Relaxed structures: Cmcm TiSi2(010) on R-3m Bi2Se3(0001)

6 cells of TiSi2(010) on 5 of Bi2Se3(0001), with [001] along [10-10]; the film is strained by +0.8% and −1.9% in the plane and +0.5% along its normal. The learned potential PET-MAD placed the film on the substrate, for up to three pairs of terminations. DFT then relaxed up to 6 Å on each side of the interface, with the rest of the substrate held and the rest of the film rigid, and the same atoms of each slab alone.

The interface (30 Bi, 45 Se, 48 Si and 24 Ti atoms), relaxed in r2SCAN+rVV10:
147
Lattice="0 7.1838 0 -10.3689 -3.5919 0 0 0 53.76" pbc="T T F"
Se -10.361 -3.585 6.726
Se -8.287 0.007 6.726
Se -4.139 0.007 6.726
Se -6.213 3.599 6.726
Se -2.066 3.599 6.726
Bi -8.289 -2.388 8.265
Bi -10.363 1.204 8.265
Bi -6.215 1.204 8.265
Bi -2.067 1.204 8.265
Bi -4.141 4.795 8.265
Se -10.364 -1.194 10.201
Se -6.216 -1.194 10.201
Se -8.29 2.398 10.201
Se -4.143 2.398 10.201
Se -2.069 5.99 10.201
Bi -8.295 0 12.12
Bi -4.148 0 12.12
Bi 0 0 12.12
Bi -6.221 3.592 12.12
Bi -2.074 3.592 12.12
Se -8.295 -2.395 13.679
Se -6.221 1.197 13.679
Se -2.074 1.197 13.679
Se -4.148 4.789 13.679
Se 0 4.789 13.679
Se -6.221 -1.197 16.426
Se -8.295 2.395 16.426
Se -4.148 2.395 16.426
Se 0 2.395 16.426
Se -2.074 5.986 16.426
Bi -8.295 0 17.984
Bi -4.148 0 17.984
Bi 0 0 17.984
Bi -6.221 3.592 17.984
Bi -2.074 3.592 17.984
Se -8.295 -2.395 19.92
Se -6.221 1.197 19.92
Se -2.074 1.197 19.92
Se -4.148 4.789 19.92
Se 0 4.789 19.92
Bi -6.221 -1.197 21.855
Bi -8.295 2.395 21.855
Bi -4.148 2.395 21.855
Bi 0 2.395 21.855
Bi -2.074 5.986 21.855
Se -8.295 0 23.414
Se -4.148 0 23.414
Se 0 0 23.414
Se -6.221 3.592 23.414
Se -2.074 3.592 23.414
Se -8.295 -2.395 26.161
Se -6.221 1.197 26.161
Se -2.074 1.197 26.161
Se -4.148 4.789 26.161
Se 0 4.789 26.161
Bi -6.221 -1.197 27.719
Bi -8.295 2.395 27.719
Bi -4.148 2.395 27.719
Bi 0 2.395 27.719
Bi -2.074 5.986 27.719
Se -4.151 -0.011 29.641
Se -8.402 0.025 29.763
Se -10.263 3.62 29.765
Se -6.186 3.586 29.757
Se -2.111 3.585 29.757
Bi -4.155 4.696 31.515
Bi -8.219 -2.461 31.576
Bi -6.228 1.076 31.574
Bi -2.074 1.077 31.576
Bi -0.086 4.725 31.569
Se -8.269 2.344 33.148
Se -4.156 2.343 33.102
Se -0.043 2.344 33.152
Se -6.1 -1.137 33.401
Se -2.202 6.044 33.393
Ti -4.163 -1.15 35.466
Ti -7.609 -1.153 35.573
Ti -7.634 2.429 35.638
Ti -0.69 2.432 35.638
Ti -0.719 6.03 35.572
Ti -4.163 2.428 35.655
Si -9.347 -2.954 36.09
Si -9.348 0.639 36.091
Si -5.886 0.657 36.075
Si -2.44 0.657 36.076
Si -5.889 4.214 36.061
Si -2.437 4.214 36.059
Si -5.882 -1.158 37.624
Si -2.445 6.025 37.624
Si -9.344 -1.156 37.678
Si -9.35 2.436 37.678
Si -5.89 2.439 37.687
Si -2.436 2.441 37.687
Ti -7.618 0.636 38.325
Ti -4.163 0.634 38.325
Ti -0.709 0.636 38.323
Ti -7.616 4.237 38.327
Ti -4.163 4.243 38.323
Ti -0.709 4.238 38.326
Si -9.347 -2.95 40.328
Si -7.616 -1.155 40.286
Si -4.163 -1.155 40.285
Si -9.347 0.642 40.328
Si -5.89 0.641 40.327
Si -2.437 0.641 40.328
Si -7.62 2.437 40.29
Si -4.163 2.438 40.291
Si -0.705 2.437 40.29
Si -5.89 4.234 40.325
Si -2.436 4.234 40.325
Si -0.71 6.029 40.286
Ti -9.347 -1.154 42.288
Ti -5.891 -1.154 42.288
Ti -9.347 2.438 42.288
Ti -5.891 2.438 42.288
Ti -2.435 2.438 42.288
Ti -2.435 6.03 42.288
Si -7.62 0.641 42.922
Si -4.164 0.641 42.922
Si -0.707 0.641 42.922
Si -7.62 4.233 42.922
Si -4.164 4.233 42.922
Si -0.707 4.233 42.922
Si -7.622 -1.152 44.52
Si -4.165 -1.152 44.52
Si -7.622 2.439 44.52
Si -4.165 2.439 44.52
Si -0.709 2.439 44.52
Si -0.709 6.031 44.52
Ti -9.349 -2.949 45.038
Ti -9.349 0.643 45.038
Ti -5.893 0.643 45.038
Ti -2.437 0.643 45.038
Ti -5.893 4.235 45.038
Ti -2.437 4.235 45.038
Si -9.349 -1.147 47.053
Si -5.893 -1.147 47.053
Si -7.623 0.645 47.076
Si -4.167 0.645 47.076
Si -0.711 0.645 47.076
Si -9.349 2.445 47.053
Si -5.893 2.445 47.053
Si -2.436 2.445 47.053
Si -7.623 4.237 47.076
Si -4.167 4.237 47.076
Si -0.711 4.237 47.076
Si -2.436 6.037 47.053

The strained slab of Cmcm TiSi2(010) alone (48 Si and 24 Ti atoms), relaxed in r2SCAN+rVV10:
72
Lattice="0 7.1838 0 -10.3689 -3.5919 0 0 0 25.6" pbc="T T F"
Ti -7.621 -1.158 7.087
Ti -4.164 -1.158 7.086
Si -2.436 0.638 7.148
Ti -7.62 2.433 7.086
Ti -4.164 2.433 7.087
Ti -0.708 2.433 7.086
Ti -0.708 6.026 7.086
Si -9.349 0.638 7.15
Si -5.893 4.23 7.154
Si -9.349 -2.954 7.396
Si -5.892 0.637 7.396
Si -2.436 4.229 7.397
Si -5.891 -1.2 9.015
Si -9.35 -1.117 9.014
Si -9.347 2.391 9.014
Si -2.434 2.391 9.013
Si -5.893 2.475 9.015
Si -2.437 6.068 9.014
Ti -7.598 0.636 9.727
Ti -4.186 0.638 9.726
Ti -0.685 0.636 9.727
Ti -7.642 4.23 9.726
Ti -4.141 4.228 9.726
Ti -0.73 4.23 9.726
Si -9.348 -2.954 11.728
Si -7.62 -1.159 11.688
Si -4.164 -1.159 11.687
Si -9.348 0.638 11.725
Si -5.892 0.637 11.728
Si -2.436 0.638 11.725
Si -7.62 2.433 11.687
Si -4.164 2.433 11.688
Si -0.707 2.433 11.687
Si -5.892 4.229 11.725
Si -2.436 4.229 11.728
Si -0.707 6.025 11.688
Ti -9.348 -1.159 13.69
Ti -5.892 -1.159 13.69
Ti -9.348 2.433 13.69
Ti -5.892 2.433 13.69
Ti -2.435 2.433 13.69
Ti -2.435 6.025 13.69
Si -7.621 0.637 14.325
Si -4.164 0.637 14.325
Si -0.708 0.637 14.325
Si -7.621 4.229 14.325
Si -4.164 4.229 14.325
Si -0.708 4.229 14.325
Si -7.622 -1.157 15.923
Si -4.166 -1.157 15.923
Si -7.622 2.435 15.923
Si -4.166 2.435 15.923
Si -0.71 2.435 15.923
Si -0.71 6.027 15.923
Ti -9.35 -2.953 16.441
Ti -9.35 0.638 16.441
Ti -5.894 0.638 16.441
Ti -2.438 0.638 16.441
Ti -5.894 4.23 16.441
Ti -2.438 4.23 16.441
Si -9.35 -1.151 18.456
Si -5.893 -1.151 18.456
Si -7.624 0.64 18.479
Si -4.168 0.64 18.479
Si -0.711 0.64 18.479
Si -9.35 2.441 18.456
Si -5.893 2.441 18.456
Si -2.437 2.441 18.456
Si -7.624 4.232 18.479
Si -4.168 4.232 18.479
Si -0.711 4.232 18.479
Si -2.437 6.033 18.456

The interface (30 Bi, 45 Se, 48 Si and 24 Ti atoms), relaxed in r2SCAN+rVV10:
147
Lattice="0 7.1838 0 -10.3689 -3.5919 0 0 0 53.76" pbc="T T F"
Se -10.361 -3.585 6.634
Se -8.287 0.007 6.634
Se -4.139 0.007 6.634
Se -6.213 3.599 6.634
Se -2.066 3.599 6.634
Bi -8.289 -2.388 8.173
Bi -10.363 1.204 8.173
Bi -6.215 1.204 8.173
Bi -2.067 1.204 8.173
Bi -4.141 4.795 8.173
Se -10.364 -1.194 10.11
Se -6.216 -1.194 10.11
Se -8.29 2.398 10.11
Se -4.143 2.398 10.11
Se -2.069 5.99 10.11
Bi -8.295 0 12.029
Bi -4.148 0 12.029
Bi 0 0 12.029
Bi -6.221 3.592 12.029
Bi -2.074 3.592 12.029
Se -8.295 -2.395 13.588
Se -6.221 1.197 13.588
Se -2.074 1.197 13.588
Se -4.148 4.789 13.588
Se 0 4.789 13.588
Se -6.221 -1.197 16.334
Se -8.295 2.395 16.334
Se -4.148 2.395 16.334
Se 0 2.395 16.334
Se -2.074 5.986 16.334
Bi -8.295 0 17.893
Bi -4.148 0 17.893
Bi 0 0 17.893
Bi -6.221 3.592 17.893
Bi -2.074 3.592 17.893
Se -8.295 -2.395 19.828
Se -6.221 1.197 19.828
Se -2.074 1.197 19.828
Se -4.148 4.789 19.828
Se 0 4.789 19.828
Bi -6.221 -1.197 21.764
Bi -8.295 2.395 21.764
Bi -4.148 2.395 21.764
Bi 0 2.395 21.764
Bi -2.074 5.986 21.764
Se -8.295 0 23.323
Se -4.148 0 23.323
Se 0 0 23.323
Se -6.221 3.592 23.323
Se -2.074 3.592 23.323
Se -8.295 -2.395 26.069
Se -6.221 1.197 26.069
Se -2.074 1.197 26.069
Se -4.148 4.789 26.069
Se 0 4.789 26.069
Bi -6.221 -1.197 27.628
Bi -8.295 2.395 27.628
Bi -4.148 2.395 27.628
Bi 0 2.395 27.628
Bi -2.074 5.986 27.628
Se -4.144 -0.035 29.531
Se -6.209 3.617 29.526
Se -2.095 3.61 29.535
Se -10.356 3.596 29.643
Se -8.306 0.002 29.663
Bi -8.327 -2.283 31.485
Bi -10.338 1.295 31.51
Bi -5.708 1.3 31.517
Bi -2.52 1.266 31.497
Bi -4.16 4.76 31.53
Se -6.14 -1.059 33.041
Se -2.177 6.095 33.052
Se -10.235 -1.145 33.222
Se -8.461 2.438 33.264
Se -4.202 2.986 33.843
Si -7.667 1.048 35.316
Si -0.726 1.04 35.376
Si -7.648 -2.581 35.597
Si -4.196 0.985 35.638
Si -4.199 4.637 35.554
Si -0.739 4.602 35.601
Ti -9.387 -0.776 35.935
Ti -5.953 -0.772 35.907
Ti -2.439 -0.776 35.911
Ti -9.37 2.817 35.946
Ti -5.915 2.812 36.031
Ti -2.476 2.813 36.03
Si -9.381 -2.559 37.929
Si -7.648 -0.762 37.941
Si -4.196 -0.76 37.939
Si -9.379 1.033 37.926
Si -5.936 1.03 37.943
Si -2.458 1.03 37.944
Si -5.934 4.621 37.949
Si -2.459 4.62 37.947
Si -0.745 6.422 37.946
Si -7.67 2.825 37.965
Si -4.197 2.829 37.972
Si -0.722 2.826 37.964
Ti -7.657 -2.555 39.948
Ti -4.198 1.021 39.946
Ti -0.736 4.628 39.949
Ti -7.656 1.028 39.963
Ti -0.737 1.029 39.961
Ti -4.197 4.633 39.951
Si -9.381 -0.763 40.565
Si -5.925 -0.763 40.565
Si -2.469 -0.763 40.565
Si -9.381 2.829 40.565
Si -5.925 2.829 40.565
Si -2.469 2.829 40.565
Si -9.381 -2.559 42.129
Si -9.381 1.033 42.129
Si -5.925 1.033 42.129
Si -2.468 1.033 42.129
Si -5.925 4.625 42.129
Si -2.468 4.625 42.129
Ti -7.653 -0.763 42.719
Ti -4.196 -0.763 42.719
Ti -7.653 2.829 42.719
Ti -4.196 2.829 42.719
Ti -0.74 2.829 42.719
Ti -0.74 6.421 42.719
Si -7.651 -2.556 44.707
Si -9.379 -0.76 44.748
Si -5.923 -0.76 44.748
Si -2.467 -0.76 44.748
Si -7.651 1.036 44.707
Si -4.195 1.036 44.707
Si -0.739 1.036 44.707
Si -9.379 2.832 44.748
Si -5.923 2.832 44.748
Si -2.467 2.832 44.748
Si -4.195 4.627 44.707
Si -0.739 4.627 44.707
Ti -9.38 -2.559 46.692
Ti -9.38 1.033 46.692
Ti -5.924 1.033 46.692
Ti -2.468 1.033 46.692
Ti -5.924 4.624 46.692
Ti -2.468 4.625 46.692
Si -7.652 -0.764 47.301
Si -4.195 -0.764 47.301
Si -7.652 2.828 47.301
Si -4.195 2.828 47.301
Si -0.739 2.828 47.301
Si -0.739 6.42 47.301

The strained slab of Cmcm TiSi2(010) alone (48 Si and 24 Ti atoms), relaxed in r2SCAN+rVV10:
72
Lattice="0 7.1838 0 -10.3689 -3.5919 0 0 0 25.6" pbc="T T F"
Si -7.546 0.548 6.945
Si -4.09 0.548 6.945
Si -0.634 0.548 6.945
Si -7.546 4.14 6.945
Si -4.09 4.14 6.945
Si -0.634 4.14 6.945
Ti -9.275 -1.248 7.443
Ti -5.818 -1.247 7.443
Ti -9.274 2.344 7.443
Ti -5.818 2.344 7.443
Ti -2.362 2.344 7.443
Ti -2.362 5.936 7.443
Si -9.275 -3.043 9.4
Si -7.546 -1.248 9.424
Si -4.09 -1.248 9.424
Si -9.275 0.548 9.4
Si -5.818 0.548 9.4
Si -2.362 0.548 9.4
Si -7.546 2.344 9.424
Si -4.09 2.344 9.424
Si -0.634 2.344 9.424
Si -5.818 4.14 9.4
Si -2.362 4.14 9.4
Si -0.634 5.936 9.424
Ti -7.547 0.548 11.404
Ti -4.09 0.548 11.404
Ti -0.634 0.548 11.404
Ti -7.547 4.14 11.404
Ti -4.09 4.14 11.404
Ti -0.634 4.14 11.404
Si -9.275 -1.248 12.023
Si -5.819 -1.248 12.023
Si -9.275 2.344 12.023
Si -5.819 2.344 12.023
Si -2.362 2.344 12.023
Si -2.362 5.936 12.023
Si -9.275 -3.044 13.587
Si -9.275 0.548 13.587
Si -5.818 0.548 13.587
Si -2.362 0.548 13.587
Si -5.818 4.14 13.587
Si -2.362 4.14 13.587
Ti -7.546 -1.247 14.177
Ti -4.09 -1.247 14.177
Ti -7.546 2.345 14.177
Ti -4.09 2.345 14.177
Ti -0.634 2.345 14.177
Ti -0.634 5.937 14.177
Si -9.273 -1.244 16.206
Si -5.817 -1.244 16.206
Si -7.545 0.551 16.165
Si -4.089 0.551 16.165
Si -0.632 0.551 16.165
Si -9.273 2.348 16.206
Si -5.817 2.348 16.206
Si -2.361 2.348 16.206
Si -7.545 4.143 16.165
Si -4.089 4.143 16.165
Si -0.632 4.143 16.165
Si -2.361 5.94 16.206
Ti -9.274 -3.044 18.15
Ti -9.274 0.548 18.15
Ti -5.818 0.548 18.15
Ti -2.362 0.548 18.15
Ti -5.818 4.14 18.15
Ti -2.362 4.14 18.15
Si -7.545 -1.249 18.759
Si -4.089 -1.249 18.759
Si -7.545 2.343 18.759
Si -4.089 2.343 18.759
Si -0.633 2.343 18.759
Si -0.633 5.935 18.759

The interface (30 Bi, 45 Se, 48 Si and 24 Ti atoms), relaxed in r2SCAN+rVV10:
147
Lattice="0 7.1838 0 -10.3689 -3.5919 0 0 0 53.76" pbc="T T F"
Se -10.361 -3.585 6.529
Se -8.287 0.007 6.529
Se -4.139 0.007 6.529
Se -6.213 3.599 6.529
Se -2.066 3.599 6.529
Bi -8.289 -2.388 8.068
Bi -10.363 1.204 8.068
Bi -6.215 1.204 8.068
Bi -2.067 1.204 8.068
Bi -4.141 4.795 8.068
Se -10.364 -1.194 10.005
Se -6.216 -1.194 10.005
Se -8.29 2.398 10.005
Se -4.143 2.398 10.005
Se -2.069 5.99 10.005
Bi -8.295 0 11.924
Bi -4.148 0 11.924
Bi 0 0 11.924
Bi -6.221 3.592 11.924
Bi -2.074 3.592 11.924
Se -8.295 -2.395 13.482
Se -6.221 1.197 13.482
Se -2.074 1.197 13.482
Se -4.148 4.789 13.482
Se 0 4.789 13.482
Se -6.221 -1.197 16.229
Se -8.295 2.395 16.229
Se -4.148 2.395 16.229
Se 0 2.395 16.229
Se -2.074 5.986 16.229
Bi -8.295 0 17.788
Bi -4.148 0 17.788
Bi 0 0 17.788
Bi -6.221 3.592 17.788
Bi -2.074 3.592 17.788
Se -8.295 -2.395 19.723
Se -6.221 1.197 19.723
Se -2.074 1.197 19.723
Se -4.148 4.789 19.723
Se 0 4.789 19.723
Bi -6.221 -1.197 21.659
Bi -8.295 2.395 21.659
Bi -4.148 2.395 21.659
Bi 0 2.395 21.659
Bi -2.074 5.986 21.659
Se -8.295 0 23.218
Se -4.148 0 23.218
Se 0 0 23.218
Se -6.221 3.592 23.218
Se -2.074 3.592 23.218
Se -8.295 -2.395 25.964
Se -6.221 1.197 25.964
Se -2.074 1.197 25.964
Se -4.148 4.789 25.964
Se 0 4.789 25.964
Bi -6.221 -1.197 27.523
Bi -8.295 2.395 27.523
Bi -4.148 2.395 27.523
Bi 0 2.395 27.523
Bi -2.074 5.986 27.523
Se -8.291 0.002 29.449
Se -2.077 3.593 29.449
Se -10.367 -3.583 29.462
Se -4.147 -0.004 29.452
Se -6.222 3.59 29.456
Bi -8.291 -2.394 31.375
Bi -6.227 1.209 31.381
Bi -2.081 1.198 31.375
Bi -4.141 4.801 31.382
Bi -0.001 4.799 31.369
Se -0.002 2.398 32.946
Se -6.211 -1.191 32.97
Se -8.297 2.399 32.957
Se -4.155 2.401 32.969
Se -2.07 5.992 32.959
Si -3.499 -1.203 35.845
Si -10.339 2.387 35.779
Si -6.802 2.39 35.836
Si -8.614 -2.967 35.943
Si -6.956 -1.205 35.913
Si -1.681 0.624 35.948
Si -3.335 2.389 35.906
Si -10.326 -1.204 35.954
Si -8.613 0.557 35.959
Si -5.147 0.594 35.969
Si -5.15 4.189 35.964
Si -1.681 4.153 35.959
Ti -8.592 2.388 37.904
Ti -1.707 5.979 37.911
Ti -5.17 -1.202 37.979
Ti -5.125 2.391 37.971
Ti -1.683 2.392 38.045
Ti -8.611 -1.201 38.051
Si -10.334 -3.007 38.469
Si -10.332 0.603 38.473
Si -6.872 0.6 38.484
Si -3.422 0.59 38.483
Si -6.874 4.18 38.479
Si -3.422 4.191 38.484
Si -10.333 -1.203 40.106
Si -6.867 -1.202 40.106
Si -10.332 2.391 40.089
Si -6.881 2.391 40.096
Si -3.429 2.39 40.106
Si -3.414 5.983 40.098
Ti -8.604 0.594 40.725
Ti -5.148 0.594 40.725
Ti -1.692 0.594 40.725
Ti -8.604 4.186 40.725
Ti -5.148 4.186 40.725
Ti -1.692 4.186 40.725
Si -10.333 -2.997 42.721
Si -8.604 -1.201 42.705
Si -5.148 -1.201 42.705
Si -10.333 0.594 42.721
Si -6.876 0.594 42.721
Si -3.42 0.594 42.721
Si -8.604 2.39 42.705
Si -5.148 2.39 42.705
Si -1.692 2.39 42.705
Si -6.876 4.186 42.721
Si -3.42 4.186 42.721
Si -1.692 5.982 42.705
Ti -10.332 -1.204 44.672
Ti -6.876 -1.204 44.672
Ti -10.332 2.388 44.672
Ti -6.876 2.388 44.672
Ti -3.42 2.388 44.672
Ti -3.42 5.98 44.672
Si -8.605 0.593 45.357
Si -5.149 0.593 45.357
Si -1.693 0.593 45.357
Si -8.605 4.184 45.357
Si -5.149 4.184 45.357
Si -1.693 4.184 45.357
Si -8.607 -1.202 47.075
Si -5.151 -1.202 47.075
Si -8.607 2.39 47.075
Si -5.151 2.39 47.075
Si -1.695 2.39 47.075
Si -1.695 5.982 47.075
Ti -10.335 -2.998 47.289
Ti -10.335 0.594 47.289
Ti -6.879 0.594 47.289
Ti -3.423 0.594 47.289
Ti -6.879 4.186 47.289
Ti -3.423 4.185 47.289

The strained slab of Cmcm TiSi2(010) alone (48 Si and 24 Ti atoms), relaxed in r2SCAN+rVV10:
72
Lattice="0 7.1838 0 -10.3689 -3.5919 0 0 0 25.6" pbc="T T F"
Si -10.33 -1.198 7.025
Si -6.875 -1.199 7.024
Si -10.33 2.393 7.024
Si -6.875 2.393 7.024
Si -3.418 2.394 7.024
Si -3.418 5.984 7.024
Si -8.601 0.598 7.093
Si -5.146 0.598 7.092
Si -1.688 0.598 7.092
Si -8.603 4.19 7.093
Si -5.147 4.19 7.093
Si -1.689 4.19 7.093
Ti -8.602 -1.198 9.16
Ti -5.146 -1.198 9.16
Ti -8.602 2.394 9.16
Ti -5.146 2.394 9.16
Ti -1.69 2.394 9.16
Ti -1.69 5.986 9.16
Si -10.331 -2.994 9.636
Si -10.331 0.598 9.637
Si -6.874 0.598 9.636
Si -3.418 0.598 9.636
Si -6.874 4.19 9.636
Si -3.418 4.19 9.636
Si -10.331 -1.198 11.268
Si -6.874 -1.198 11.268
Si -10.331 2.394 11.268
Si -6.874 2.394 11.268
Si -3.418 2.394 11.268
Si -3.418 5.986 11.268
Ti -8.602 0.598 11.911
Ti -5.146 0.598 11.911
Ti -1.69 0.598 11.911
Ti -8.602 4.19 11.911
Ti -5.146 4.19 11.911
Ti -1.69 4.19 11.911
Si -10.331 -2.994 13.907
Si -8.602 -1.198 13.891
Si -5.146 -1.198 13.891
Si -10.331 0.598 13.907
Si -6.874 0.598 13.907
Si -3.418 0.598 13.907
Si -8.602 2.394 13.891
Si -5.146 2.394 13.891
Si -1.69 2.394 13.891
Si -6.874 4.19 13.907
Si -3.418 4.19 13.907
Si -1.69 5.986 13.891
Ti -10.33 -1.201 15.858
Ti -6.874 -1.201 15.858
Ti -10.33 2.391 15.858
Ti -6.874 2.391 15.858
Ti -3.418 2.391 15.858
Ti -3.418 5.983 15.858
Si -8.603 0.596 16.543
Si -5.147 0.596 16.543
Si -1.691 0.596 16.543
Si -8.603 4.188 16.543
Si -5.147 4.188 16.543
Si -1.691 4.188 16.543
Si -8.605 -1.198 18.261
Si -5.149 -1.198 18.261
Si -8.605 2.393 18.261
Si -5.149 2.393 18.261
Si -1.693 2.393 18.261
Si -1.693 5.985 18.261
Ti -10.333 -2.995 18.475
Ti -10.333 0.597 18.475
Ti -6.877 0.597 18.475
Ti -3.421 0.597 18.475
Ti -6.877 4.189 18.475
Ti -3.421 4.189 18.475
